Relaxed structures from a DFT study of the reaction Cu(acac)2* → Cu(CH3C(O)CHC(CH2)O)(acac)* + H* on Al-terminated θ-CuAl2(001) precovered with 5.5 C2H5 per nm²

They can include metastable forms and reference structures, such as a clean host or a free molecule. Learned potentials proposed many of the starting structures, and made any amorphous part.

A slab (Al80C20Cu30H50), relaxed in rev-vdW-DF2 with the first 60 atoms held:
180
Lattice="13.5152 0 0 0 13.5152 0 0 0 25" pbc="T T F"
Al 2.275 0.068 6
Al 5.474 0.428 6
Al 13.447 2.275 6
Al 3.131 2.635 6
Al 7.681 2.771 6
Al 10.88 3.131 6
Al 5.338 4.978 6
Al 8.537 5.338 6
Al 13.087 5.474 6
Al 2.771 5.834 6
Al 10.744 7.681 6
Al 0.428 8.041 6
Al 4.978 8.177 6
Al 8.177 8.537 6
Al 2.635 10.384 6
Al 5.834 10.744 6
Al 10.384 10.88 6
Al 0.068 11.24 6
Al 8.041 13.087 6
Al 11.24 13.447 6
Cu 0 0 7.218
Cu 9.461 1.352 7.218
Cu 5.406 2.703 7.218
Cu 1.352 4.055 7.218
Cu 10.812 5.406 7.218
Cu 6.758 6.758 7.218
Cu 2.703 8.109 7.218
Cu 12.164 9.461 7.218
Cu 8.109 10.812 7.218
Cu 4.055 12.164 7.218
Al 3.987 0.924 8.435
Al 7.186 1.284 8.435
Al 11.736 1.419 8.435
Al 1.419 1.779 8.435
Al 9.393 3.627 8.435
Al 12.591 3.987 8.435
Al 3.627 4.122 8.435
Al 6.826 4.482 8.435
Al 1.284 6.33 8.435
Al 4.482 6.69 8.435
Al 9.033 6.826 8.435
Al 12.232 7.186 8.435
Al 6.69 9.033 8.435
Al 9.889 9.393 8.435
Al 0.924 9.529 8.435
Al 4.122 9.889 8.435
Al 12.096 11.736 8.435
Al 1.779 12.096 8.435
Al 6.33 12.232 8.435
Al 9.529 12.591 8.435
Cu 0 0 9.653
Cu 9.461 1.352 9.653
Cu 5.406 2.703 9.653
Cu 1.352 4.055 9.653
Cu 10.812 5.406 9.653
Cu 6.758 6.758 9.653
Cu 2.703 8.109 9.653
Cu 12.164 9.461 9.653
Cu 8.109 10.812 9.653
Cu 4.055 12.164 9.653
Al 2.308 0.076 10.826
Al 13.421 2.284 10.791
Al 7.693 2.792 10.818
Al 5.346 4.95 10.806
Al 8.557 5.357 10.848
Al 2.82 5.802 10.761
Al 4.985 8.21 10.821
Al 10.403 10.85 10.803
Al 0.081 11.219 10.828
Al 7.978 13.087 10.778
Al 11.254 13.409 10.787
Al 5.411 0.424 10.883
Al 3.15 2.659 10.871
Al 10.851 3.151 10.866
Al 13.062 5.428 10.879
Al 10.718 7.693 10.879
Al 0.446 8.069 10.883
Al 8.213 8.524 10.857
Al 2.673 10.364 10.865
Al 5.843 10.789 10.895
Cu 9.467 1.354 12.098
Cu 1.34 4.003 12.125
Cu 6.79 6.733 12.129
Cu 8.138 10.812 12.092
Cu 0.006 13.47 12.122
Cu 5.347 2.654 12.175
Cu 10.778 5.358 12.215
Cu 2.722 8.14 12.157
Cu 12.214 9.485 12.193
Cu 4.084 12.15 12.183
Al 7.152 1.046 12.984
Al 11.864 1.621 12.984
Al 1.612 1.666 12.995
Al 6.896 4.338 13.017
Al 1.322 6.286 12.994
Al 4.428 6.471 12.995
Al 12.323 7.14 12.998
Al 6.54 9.045 12.974
Al 1.711 11.808 12.998
Al 9.749 12.593 12.959
Al 10.059 9.903 13.376
Al 9.574 3.392 13.542
Al 3.508 3.876 13.521
Al 8.817 6.154 13.541
Al 3.985 9.93 13.453
Al 12.383 11.698 13.547
Al 6.366 11.954 13.543
Al 4.253 0.772 13.556
Al 12.706 4.223 13.569
Al 0.858 9.192 13.716
C 9.888 9.452 15.31
H 11.268 7.746 15.389
C 3.741 10.077 15.439
H 13.314 0.504 15.515
H 7.459 2.13 15.516
C 9.524 2.877 15.502
C 3.198 3.934 15.512
C 8.735 6.334 15.537
H 8.948 8.912 15.49
H 7.303 10.559 15.474
C 6.871 11.574 15.477
C 12.629 11.941 15.542
H 8.774 12.688 15.461
C 4.286 0.6 15.566
H 10 1.883 15.566
H 2.318 4.596 15.62
C 12.852 4.598 15.552
H 0.15 7.59 15.596
H 1.883 7.828 15.555
C 0.922 8.377 15.61
H 2.663 10.161 15.621
H 11.558 0.326 15.711
H 0.135 5.344 15.708
H 6.558 6.197 15.713
H 4.157 11.054 15.73
H 11.912 5.102 15.848
H 7.171 7.847 15.779
H 12.005 9.299 15.752
H 9.77 10.432 15.806
H 2.568 12.762 15.77
H 5.05 13.373 15.844
H 2.877 2.946 15.874
H 8.943 5.313 15.889
H 9.555 6.944 15.924
H 4.083 7.955 15.904
C 11.089 8.717 15.889
H 0.081 11.517 15.856
H 2.154 0.956 15.963
H 4.635 1.562 15.978
H 11.847 11.352 16.048
C 12.534 13.399 15.983
H 0.51 2.845 16.137
C 8.115 2.806 16.096
H 10.156 3.56 16.095
H 7.615 3.787 16.107
H 4.609 5.5 16.075
C 7.393 6.812 16.084
H 5.978 11.517 16.117
C 7.87 12.558 16.089
H 7.427 0.042 16.217
C 2.936 0.207 16.174
H 5.266 3.861 16.241
C 4.351 8.958 16.281
H 5.449 9.016 16.279
H 12.28 2.649 16.369
C 13.105 3.373 16.433
C 4.352 4.466 16.359
H 10.985 8.502 16.968
C 0.842 9.09 16.969
H 12.64 -0.001 17.077
H 8.12 2.429 17.134
H 13.379 9.554 17.145
H 1.596 9.88 17.093
H 8.223 12.224 17.081
H 7.358 6.784 17.187
H 2.989 0.094 17.271
H 4.023 9.003 17.334
H 4.106 4.48 17.435
H 13.22 3.648 17.496
H 1.004 8.364 17.785

A slab (Al80C20Cu30H50), relaxed in rev-vdW-DF2 with the first 60 atoms held:
180
Lattice="13.5152 0 0 0 13.5152 0 0 0 25" pbc="T T F"
Al 2.275 0.068 6
Al 5.474 0.428 6
Al 13.447 2.275 6
Al 3.131 2.635 6
Al 7.681 2.771 6
Al 10.88 3.131 6
Al 5.338 4.978 6
Al 8.537 5.338 6
Al 13.087 5.474 6
Al 2.771 5.834 6
Al 10.744 7.681 6
Al 0.428 8.041 6
Al 4.978 8.177 6
Al 8.177 8.537 6
Al 2.635 10.384 6
Al 5.834 10.744 6
Al 10.384 10.88 6
Al 0.068 11.24 6
Al 8.041 13.087 6
Al 11.24 13.447 6
Cu 0 0 7.218
Cu 9.461 1.352 7.218
Cu 5.406 2.703 7.218
Cu 1.352 4.055 7.218
Cu 10.812 5.406 7.218
Cu 6.758 6.758 7.218
Cu 2.703 8.109 7.218
Cu 12.164 9.461 7.218
Cu 8.109 10.812 7.218
Cu 4.055 12.164 7.218
Al 3.987 0.924 8.435
Al 7.186 1.284 8.435
Al 11.736 1.419 8.435
Al 1.419 1.779 8.435
Al 9.393 3.627 8.435
Al 12.591 3.987 8.435
Al 3.627 4.122 8.435
Al 6.826 4.482 8.435
Al 1.284 6.33 8.435
Al 4.482 6.69 8.435
Al 9.033 6.826 8.435
Al 12.232 7.186 8.435
Al 6.69 9.033 8.435
Al 9.889 9.393 8.435
Al 0.924 9.529 8.435
Al 4.122 9.889 8.435
Al 12.096 11.736 8.435
Al 1.779 12.096 8.435
Al 6.33 12.232 8.435
Al 9.529 12.591 8.435
Cu 0 0 9.653
Cu 9.461 1.352 9.653
Cu 5.406 2.703 9.653
Cu 1.352 4.055 9.653
Cu 10.812 5.406 9.653
Cu 6.758 6.758 9.653
Cu 2.703 8.109 9.653
Cu 12.164 9.461 9.653
Cu 8.109 10.812 9.653
Cu 4.055 12.164 9.653
Al 13.363 2.271 10.75
Al 2.81 5.798 10.735
Al 10.386 10.959 10.737
Al 2.264 0.036 10.848
Al 5.54 0.385 10.807
Al 10.812 3.136 10.835
Al 5.391 4.975 10.845
Al 8.506 5.291 10.842
Al 13.067 5.478 10.82
Al 10.743 7.668 10.849
Al 0.4 8.006 10.792
Al 2.644 10.385 10.79
Al 0.095 11.246 10.798
Al 3.139 2.635 10.86
Al 7.693 2.775 10.895
Al 4.983 8.248 10.873
Al 8.124 8.565 10.869
Al 8.108 13.059 10.907
Al 11.252 13.505 10.862
Al 5.826 10.772 11.012
Cu 1.366 4.048 12.096
Cu 2.658 8.119 12.058
Cu 12.178 9.441 12.095
Cu 13.507 13.464 12.125
Cu 9.512 1.333 12.177
Cu 5.395 2.761 12.182
Cu 10.824 5.38 12.152
Cu 6.717 6.807 12.2
Cu 8.059 10.85 12.212
Cu 4.014 12.127 12.154
Al 4.237 6.494 12.944
Al 3.94 0.928 13.015
Al 7.142 1.154 12.992
Al 1.412 1.747 12.999
Al 12.606 3.759 12.98
Al 1.151 6.359 12.972
Al 9.1 6.855 13.014
Al 9.963 9.439 13.03
Al 0.906 9.729 12.973
Al 11.827 11.769 12.963
Al 12.085 7.252 13.441
Al 3.565 10.014 13.397
Al 11.752 1.105 13.546
Al 9.964 3.405 13.467
Al 6.145 4.718 13.542
Al 6.178 12.195 13.511
Al 1.827 12.392 13.543
Al 3.406 3.874 13.571
Al 7.367 8.872 13.629
Al 9.234 12.693 13.569
H 4.755 8.488 14.989
C 4.012 9.274 15.208
C 9.47 3.323 15.4
H 2.282 7.933 15.378
C 12.136 0.935 15.529
H 5.228 1.014 15.529
H 8.391 3.113 15.471
C 2.997 3.616 15.536
C 6.419 4.781 15.528
C 12.085 7.314 15.457
H 4.585 12.104 15.515
C 5.652 12.37 15.474
H 12.776 0.044 15.641
H 0.256 2.396 15.602
H 1.04 4.604 15.591
H 0.056 8.915 15.646
C 7.416 9.112 15.634
C 1.762 12.268 15.555
C 9.135 12.585 15.583
H 2.6 2.599 15.683
H 7.488 4.942 15.712
H 9.963 2.403 15.757
H 12.739 6.479 15.772
H 5.887 6.874 15.84
H 11.081 7.075 15.838
H 11.901 9.463 15.821
H 4.53 10.02 15.827
H 7.708 10.167 15.76
H 9.975 10.582 15.813
H 2.415 11.409 15.788
H 0.736 11.91 15.772
H 6.181 3.785 15.944
H 9.453 5.46 15.9
H 8.113 12.295 15.861
H 9.278 0.086 15.987
H 6.881 0.607 16.01
H 2.386 5.676 16.005
C 2.855 8.65 15.991
C 12.584 8.632 16.049
H 11.172 11.871 16.002
C 5.836 0.259 16.063
H 11.212 0.719 16.083
C 12.832 2.155 16.13
H 12.206 3.057 16.07
H 3.949 3.641 16.092
C 2.015 4.644 16.108
H 4.539 5.764 16.113
H 9.428 8.354 16.067
H 6.41 9.024 16.064
H 6.175 11.627 16.097
C 5.624 5.882 16.236
C 10.124 11.601 16.209
H 3.15 0.282 16.272
H 1.457 0.782 16.308
C 9.867 4.511 16.275
H 10.958 4.65 16.303
H 8.148 7.148 16.279
C 8.389 8.215 16.401
H 2.146 9.409 16.351
C 2.127 13.442 16.46
H 3.222 8.1 16.875
H 5.529 0.301 17.123
H 12.691 8.583 17.148
H 13.095 2.006 17.193
H 1.817 4.477 17.181
H 9.523 4.396 17.317
H 5.834 5.901 17.32
H 10.011 11.535 17.305
H 8.364 8.429 17.484
H 2.068 13.169 17.528

A slab (Al80C20Cu30H50), relaxed in rev-vdW-DF2 with the first 60 atoms held:
180
Lattice="13.5152 0 0 0 13.5152 0 0 0 25" pbc="T T F"
Al 2.275 0.068 6
Al 5.474 0.428 6
Al 13.447 2.275 6
Al 3.131 2.635 6
Al 7.681 2.771 6
Al 10.88 3.131 6
Al 5.338 4.978 6
Al 8.537 5.338 6
Al 13.087 5.474 6
Al 2.771 5.834 6
Al 10.744 7.681 6
Al 0.428 8.041 6
Al 4.978 8.177 6
Al 8.177 8.537 6
Al 2.635 10.384 6
Al 5.834 10.744 6
Al 10.384 10.88 6
Al 0.068 11.24 6
Al 8.041 13.087 6
Al 11.24 13.447 6
Cu 0 0 7.218
Cu 9.461 1.352 7.218
Cu 5.406 2.703 7.218
Cu 1.352 4.055 7.218
Cu 10.812 5.406 7.218
Cu 6.758 6.758 7.218
Cu 2.703 8.109 7.218
Cu 12.164 9.461 7.218
Cu 8.109 10.812 7.218
Cu 4.055 12.164 7.218
Al 3.987 0.924 8.435
Al 7.186 1.284 8.435
Al 11.736 1.419 8.435
Al 1.419 1.779 8.435
Al 9.393 3.627 8.435
Al 12.591 3.987 8.435
Al 3.627 4.122 8.435
Al 6.826 4.482 8.435
Al 1.284 6.33 8.435
Al 4.482 6.69 8.435
Al 9.033 6.826 8.435
Al 12.232 7.186 8.435
Al 6.69 9.033 8.435
Al 9.889 9.393 8.435
Al 0.924 9.529 8.435
Al 4.122 9.889 8.435
Al 12.096 11.736 8.435
Al 1.779 12.096 8.435
Al 6.33 12.232 8.435
Al 9.529 12.591 8.435
Cu 0 0 9.653
Cu 9.461 1.352 9.653
Cu 5.406 2.703 9.653
Cu 1.352 4.055 9.653
Cu 10.812 5.406 9.653
Cu 6.758 6.758 9.653
Cu 2.703 8.109 9.653
Cu 12.164 9.461 9.653
Cu 8.109 10.812 9.653
Cu 4.055 12.164 9.653
Al 5.508 0.392 10.749
Al 5.297 5.014 10.741
Al 13.149 5.579 10.719
Al 11.183 13.349 10.733
Al 13.466 2.265 10.818
Al 10.878 3.138 10.818
Al 10.762 7.7 10.815
Al 8.211 8.543 10.774
Al 2.602 10.38 10.768
Al 0.045 11.219 10.818
Al 2.277 0.077 10.926
Al 3.137 2.584 10.885
Al 7.686 2.815 10.85
Al 8.533 5.33 10.889
Al 2.732 5.856 10.878
Al 0.478 8.136 10.913
Al 4.957 8.146 10.895
Al 5.84 10.756 10.863
Al 10.337 10.796 10.894
Al 8.079 13.067 10.867
Cu 5.406 2.707 12.063
Cu 10.81 5.423 12.106
Cu 6.766 6.753 12.131
Cu 4.034 12.175 12.126
Cu 0 13.481 12.112
Cu 9.396 1.428 12.185
Cu 1.447 3.985 12.181
Cu 2.694 8.047 12.229
Cu 12.157 9.456 12.156
Cu 8.114 10.873 12.206
Al 7.043 1.017 12.92
Al 11.693 1.391 12.952
Al 12.67 4.04 12.953
Al 3.818 4.427 12.953
Al 9.128 7.089 12.979
Al 12.474 7.083 12.974
Al 6.67 9.06 13.016
Al 4.118 9.88 13.027
Al 1.672 11.785 13.001
Al 11.842 11.825 12.984
Al 6.802 4.467 13.102
Al 4.178 0.89 13.217
Al 0.832 1.861 13.54
Al 9.975 9.669 13.544
Al 10.031 3.548 13.579
Al 1.532 6.185 13.566
Al 4.694 6.946 13.644
Al 0.821 9.251 13.592
Al 6.15 11.959 13.553
Al 9.263 12.728 13.565
C 7.122 4.155 15.057
C 3.835 1.221 15.173
H 2.865 3.185 15.241
H 6.351 2.126 15.337
H 8.115 2.212 15.267
H 4.622 3.25 15.435
H 6.208 4.639 15.444
H 7.945 4.783 15.422
H 11.128 5.914 15.399
H 13.224 13.039 15.397
H 2.966 0.636 15.5
C 0.555 1.542 15.53
C 5.908 11.733 15.548
H 4.706 0.726 15.641
C 7.217 2.741 15.622
C 10.356 3.868 15.564
C 1.741 5.931 15.558
C 4.83 7.547 15.585
H 5.55 8.384 15.62
C 0.348 9.237 15.556
C 10.119 9.475 15.55
H 12.973 9.894 15.57
H 4.23 10.332 15.63
C 9.081 12.959 15.563
H 13.104 2.04 15.732
C 3.729 2.658 15.679
H 11.337 3.39 15.742
H 2.631 5.309 15.742
H 10.944 8.75 15.675
H 3.743 12.03 15.711
H 8.247 0.13 15.776
H 10.733 0.877 15.795
H 0.199 4.379 15.761
H 3.844 8.013 15.758
H 8.475 8.038 15.783
H 13.5 8.239 15.854
H 6.658 11.004 15.894
H 1.413 13.055 15.855
C 0.461 0.082 15.977
C 10.427 5.328 16.017
H 9.453 5.839 15.953
H 1.965 6.915 16
H 10.466 10.415 16.01
C 4.521 11.32 16.029
H 8.783 11.985 15.984
H 6.2 12.693 16.009
H 1.297 2.085 16.131
H 9.642 3.307 16.183
C 0.519 5.32 16.243
H 13.174 6.004 16.213
H 8.05 9.695 16.241
H 11.17 12.714 16.159
C 10.359 13.453 16.243
C 8.866 8.957 16.259
H 1.739 10.76 16.281
H 2.263 9.104 16.623
C 1.379 9.757 16.557
H 7.259 2.736 16.727
H 4.558 5.656 16.69
H 6.211 6.304 16.741
C 5.148 6.585 16.734
H 3.604 2.705 16.776
H 0.18 13.514 17.042
H 10.765 5.413 17.064
H 4.461 11.235 17.129
H 10.208 0.137 17.319
H 0.712 5.083 17.305
H 9.058 8.713 17.318
H 0.957 9.831 17.574
H 4.934 7.053 17.71

A slab (Al80C20Cu30H50), relaxed in rev-vdW-DF2 with the first 60 atoms held:
180
Lattice="13.5152 0 0 0 13.5152 0 0 0 25" pbc="T T F"
Al 2.275 0.068 6
Al 5.474 0.428 6
Al 13.447 2.275 6
Al 3.131 2.635 6
Al 7.681 2.771 6
Al 10.88 3.131 6
Al 5.338 4.978 6
Al 8.537 5.338 6
Al 13.087 5.474 6
Al 2.771 5.834 6
Al 10.744 7.681 6
Al 0.428 8.041 6
Al 4.978 8.177 6
Al 8.177 8.537 6
Al 2.635 10.384 6
Al 5.834 10.744 6
Al 10.384 10.88 6
Al 0.068 11.24 6
Al 8.041 13.087 6
Al 11.24 13.447 6
Cu 0 0 7.218
Cu 9.461 1.352 7.218
Cu 5.406 2.703 7.218
Cu 1.352 4.055 7.218
Cu 10.812 5.406 7.218
Cu 6.758 6.758 7.218
Cu 2.703 8.109 7.218
Cu 12.164 9.461 7.218
Cu 8.109 10.812 7.218
Cu 4.055 12.164 7.218
Al 3.987 0.924 8.435
Al 7.186 1.284 8.435
Al 11.736 1.419 8.435
Al 1.419 1.779 8.435
Al 9.393 3.627 8.435
Al 12.591 3.987 8.435
Al 3.627 4.122 8.435
Al 6.826 4.482 8.435
Al 1.284 6.33 8.435
Al 4.482 6.69 8.435
Al 9.033 6.826 8.435
Al 12.232 7.186 8.435
Al 6.69 9.033 8.435
Al 9.889 9.393 8.435
Al 0.924 9.529 8.435
Al 4.122 9.889 8.435
Al 12.096 11.736 8.435
Al 1.779 12.096 8.435
Al 6.33 12.232 8.435
Al 9.529 12.591 8.435
Cu 0 0 9.653
Cu 9.461 1.352 9.653
Cu 5.406 2.703 9.653
Cu 1.352 4.055 9.653
Cu 10.812 5.406 9.653
Cu 6.758 6.758 9.653
Cu 2.703 8.109 9.653
Cu 12.164 9.461 9.653
Cu 8.109 10.812 9.653
Cu 4.055 12.164 9.653
Al 7.702 2.856 10.741
Al 0.419 7.975 10.722
Al 2.269 0.108 10.843
Al 5.438 0.429 10.843
Al 13.453 2.25 10.814
Al 3.107 2.584 10.833
Al 10.905 3.109 10.823
Al 13.097 5.458 10.784
Al 10.713 7.668 10.789
Al 8.144 8.523 10.81
Al 2.657 10.366 10.83
Al 5.811 10.668 10.819
Al 0.054 11.244 10.813
Al 8.036 13.085 10.777
Al 5.405 4.952 10.925
Al 8.547 5.398 10.869
Al 2.769 5.83 10.862
Al 5.005 8.175 10.892
Al 10.394 10.945 10.875
Al 11.244 13.449 10.953
Cu 9.524 1.347 12.129
Cu 5.388 2.663 12.147
Cu 1.346 4.055 12.09
Cu 10.791 5.424 12.117
Cu 12.143 9.46 12.091
Cu 8.119 10.766 12.087
Cu 6.801 6.72 12.21
Cu 2.721 8.065 12.159
Cu 4.059 12.15 12.176
Cu 13.454 13.503 12.197
Al 9.889 9.134 12.95
Al 7.258 1.303 12.995
Al 9.157 3.68 12.986
Al 12.517 3.894 12.971
Al 3.618 4.145 13.011
Al 12.481 7.09 12.959
Al 0.881 9.414 13.004
Al 1.734 12.018 12.966
Al 6.403 12.245 12.967
Al 4.483 6.612 13.083
Al 9.194 12.68 13.324
Al 0.955 1.956 13.35
Al 7.234 8.832 13.427
Al 11.648 1.327 13.493
Al 1.519 6.179 13.54
Al 3.573 10.016 13.495
Al 12.564 11.489 13.511
Al 4.578 0.711 13.567
Al 6.6 4.48 13.588
Al 9.031 6.524 13.561
C 1.46 1.92 15.28
C 6.803 9.178 15.349
H 9.612 11.152 15.304
C 9.361 12.227 15.276
H 2.472 2.34 15.371
H 6.237 10.122 15.386
C 11.486 1.438 15.509
H 5.11 3.82 15.547
C 6.096 4.313 15.544
C 1.361 5.845 15.526
H 12.69 8.994 15.538
C 3.414 10.142 15.501
C 12.583 11.187 15.515
H 1.958 13.318 15.5
C 4.771 0.912 15.569
H 5.787 1.339 15.593
H 10.061 3.096 15.572
H 0.535 5.108 15.577
C 9.321 6.458 15.563
H 11.485 6.819 15.621
H 5.166 7.743 15.627
H 9.307 1.503 15.681
H 0.798 2.671 15.748
H 11.051 5.104 15.655
H 1.477 9.145 15.725
H 3.017 11.159 15.651
H 7.236 11.944 15.707
H 10.211 12.757 15.719
H 12.338 2.064 15.82
H 7.78 9.41 15.813
H 11.055 9.624 15.757
H 0.127 11.337 15.793
H 9.064 7.467 15.93
H 0.321 0.214 16.023
H 11.639 0.464 15.996
C 1.355 0.581 16.002
H 4.122 1.713 15.953
C 10.19 2.081 15.99
H 7.343 2.555 15.97
H 2.936 4.39 15.953
H 5.922 5.313 15.971
H 8.593 5.771 16.019
C 10.741 6.101 16.011
H 0.949 6.771 15.964
H 2.866 8.097 16.044
C 12.115 9.815 16.001
H 4.398 10.135 15.989
H 12.024 11.981 16.031
H 7.835 0.03 16.148
C 6.086 8.085 16.137
H 5.236 12.342 16.073
C 8.106 12.479 16.111
C 2.492 9.123 16.161
C 2.551 5.346 16.342
H 3.398 6.051 16.32
H 6.727 7.203 16.264
C 7.058 3.516 16.428
C 4.727 13.216 16.501
H 7.998 4.054 16.616
H 3.7 12.908 16.731
H 1.709 0.638 17.046
H 10.149 2.187 17.089
H 10.842 6.106 17.11
H 5.783 8.423 17.143
H 12.221 9.709 17.094
H 2.376 9.312 17.243
H 8.236 12.135 17.153
H 6.611 3.283 17.411
H 2.289 5.18 17.401
H 5.222 13.439 17.462

A slab (Al80C20Cu30H50), relaxed in rev-vdW-DF2 with the first 60 atoms held:
180
Lattice="13.5152 0 0 0 13.5152 0 0 0 25" pbc="T T F"
Al 2.275 0.068 6
Al 5.474 0.428 6
Al 13.447 2.275 6
Al 3.131 2.635 6
Al 7.681 2.771 6
Al 10.88 3.131 6
Al 5.338 4.978 6
Al 8.537 5.338 6
Al 13.087 5.474 6
Al 2.771 5.834 6
Al 10.744 7.681 6
Al 0.428 8.041 6
Al 4.978 8.177 6
Al 8.177 8.537 6
Al 2.635 10.384 6
Al 5.834 10.744 6
Al 10.384 10.88 6
Al 0.068 11.24 6
Al 8.041 13.087 6
Al 11.24 13.447 6
Cu 0 0 7.218
Cu 9.461 1.352 7.218
Cu 5.406 2.703 7.218
Cu 1.352 4.055 7.218
Cu 10.812 5.406 7.218
Cu 6.758 6.758 7.218
Cu 2.703 8.109 7.218
Cu 12.164 9.461 7.218
Cu 8.109 10.812 7.218
Cu 4.055 12.164 7.218
Al 3.987 0.924 8.435
Al 7.186 1.284 8.435
Al 11.736 1.419 8.435
Al 1.419 1.779 8.435
Al 9.393 3.627 8.435
Al 12.591 3.987 8.435
Al 3.627 4.122 8.435
Al 6.826 4.482 8.435
Al 1.284 6.33 8.435
Al 4.482 6.69 8.435
Al 9.033 6.826 8.435
Al 12.232 7.186 8.435
Al 6.69 9.033 8.435
Al 9.889 9.393 8.435
Al 0.924 9.529 8.435
Al 4.122 9.889 8.435
Al 12.096 11.736 8.435
Al 1.779 12.096 8.435
Al 6.33 12.232 8.435
Al 9.529 12.591 8.435
Cu 0 0 9.653
Cu 9.461 1.352 9.653
Cu 5.406 2.703 9.653
Cu 1.352 4.055 9.653
Cu 10.812 5.406 9.653
Cu 6.758 6.758 9.653
Cu 2.703 8.109 9.653
Cu 12.164 9.461 9.653
Cu 8.109 10.812 9.653
Cu 4.055 12.164 9.653
Al 13.358 2.305 10.744
Al 8.289 8.528 10.745
Al 2.3 0.068 10.836
Al 5.331 4.942 10.816
Al 8.563 5.285 10.765
Al 13.087 5.54 10.768
Al 2.816 5.807 10.797
Al 0.43 8.095 10.827
Al 5.004 8.23 10.751
Al 11.173 13.381 10.777
Al 3.17 2.641 10.864
Al 7.638 2.714 10.861
Al 10.782 3.156 10.899
Al 10.835 7.681 10.907
Al 2.581 10.41 10.857
Al 5.858 10.84 10.882
Al 10.358 10.809 10.923
Al 0.072 11.23 10.908
Al 5.447 0.433 11.014
Al 8.01 13.106 10.972
Cu 13.496 0.019 12.06
Cu 1.37 4.071 12.069
Cu 10.844 5.42 12.149
Cu 6.788 6.741 12.056
Cu 2.704 8.071 12.074
Cu 9.372 1.392 12.196
Cu 5.389 2.711 12.21
Cu 12.195 9.453 12.214
Cu 8.124 10.845 12.185
Cu 4.018 12.157 12.244
Al 1.515 1.822 12.944
Al 1.103 6.315 12.938
Al 11.717 1.41 13.031
Al 12.623 3.891 13.017
Al 7.09 4.53 12.964
Al 4.493 6.56 12.983
Al 9.083 7.001 12.977
Al 6.758 8.925 13.023
Al 4.189 9.735 12.987
Al 11.909 11.843 13.007
Al 0.81 8.96 13.448
Al 4.067 0.969 13.544
Al 3.536 4.014 13.451
Al 12.009 7.215 13.526
Al 9.958 9.635 13.53
Al 1.835 12.688 13.471
Al 9.368 12.697 13.475
Al 7.361 1.941 13.649
Al 9.71 3.652 13.554
Al 6.145 11.517 13.636
H 13.18 0.661 15.29
C 1.406 9.364 15.323
H 2.078 10.236 15.262
H 5.537 0.278 15.438
C 4.44 0.36 15.434
C 3.133 4.144 15.43
H 2.16 4.67 15.436
H 2.983 7.843 15.423
C 1.196 12.624 15.389
H 4.087 12.832 15.394
C 9.204 13.078 15.442
H 8.569 0.454 15.533
H 5.771 2.474 15.452
C 9.976 3.465 15.546
C 12.091 7.039 15.539
H 0.44 11.824 15.46
C 6.862 2.402 15.582
H 7.21 3.448 15.603
C 9.89 9.621 15.551
C 6.312 11.243 15.636
H 11.074 0.672 15.692
H 12.28 4.857 15.655
H 0.313 5.708 15.662
H 7.272 10.716 15.745
H 1.247 1.283 15.765
H 9.482 2.511 15.785
H 2.928 3.141 15.835
H 11.04 3.296 15.777
H 7.864 8.806 15.832
C 0.569 0.42 15.869
H 4.351 5.9 15.916
H 9.124 7.579 15.86
H 12.631 7.925 15.913
H 5.141 9.411 15.922
H 10.913 9.41 15.904
H 0.54 9.696 15.921
H 9.654 10.634 15.902
C 12.787 5.766 16.019
H 11.08 7.102 15.964
C 2.14 8.22 16.029
H 8.654 12.276 15.953
H 8.44 4.967 16.062
H 6.442 12.209 16.142
H 2.022 12.323 16.055
H 11.21 12.464 16.09
C 10.535 13.336 16.145
H 1.48 7.365 16.231
C 8.903 8.618 16.156
H 4.21 10.895 16.193
C 4.133 4.892 16.312
C 5.205 10.437 16.321
H 5.098 4.365 16.383
C 9.415 4.59 16.421
H 10.093 5.452 16.441
C 3.99 0.967 16.764
H 0.266 0.366 16.93
H 2.898 1.013 16.856
C 7.18 1.771 16.937
H 4.373 1.984 16.922
H 6.867 0.72 17.011
H 2.56 8.547 16.995
H 12.819 5.694 17.121
H 10.4 0.07 17.213
H 8.252 1.807 17.177
H 3.754 5.026 17.339
H 8.903 8.649 17.26
H 5.382 10.353 17.408
H 9.267 4.267 17.466
H 4.355 0.355 17.608
H 6.657 2.32 17.74
